Relaxed structures: ZrSe2 on Sb2Te3

In the stack, the two sheets are strained by up to about 3% to share a cell.

The stack (Sb6Se8Te9Zr4), relaxed in r2SCAN+rVV10:
27
Lattice="7.4889 0 0 -3.7444 6.4856 0 0 0 27.9696" pbc="T T F"
Te 0 0.001 7.038
Te 3.744 2.162 7.039
Te 0 4.323 7.037
Sb 2.496 0.002 8.717
Sb 6.241 2.159 8.717
Sb 2.496 4.324 8.717
Te 4.995 0.006 10.687
Te 1.252 2.156 10.687
Te 4.986 4.323 10.69
Sb 3.742 2.165 12.659
Sb 0.002 4.326 12.665
Sb 3.746 6.481 12.663
Te -1.237 2.183 14.338
Te -1.244 6.464 14.348
Te 2.48 4.325 14.353
Se 5.922 1.24 17.828
Se 2.179 1.26 17.818
Se 0.307 4.493 17.798
Se 4.063 4.494 17.809
Zr 0.314 0.17 19.402
Zr 4.053 0.166 19.406
Zr -1.558 3.413 19.405
Zr 2.184 3.419 19.406
Se 0.311 2.334 20.992
Se 4.053 2.333 20.99
Se -1.563 5.572 20.997
Se 2.18 5.573 20.995
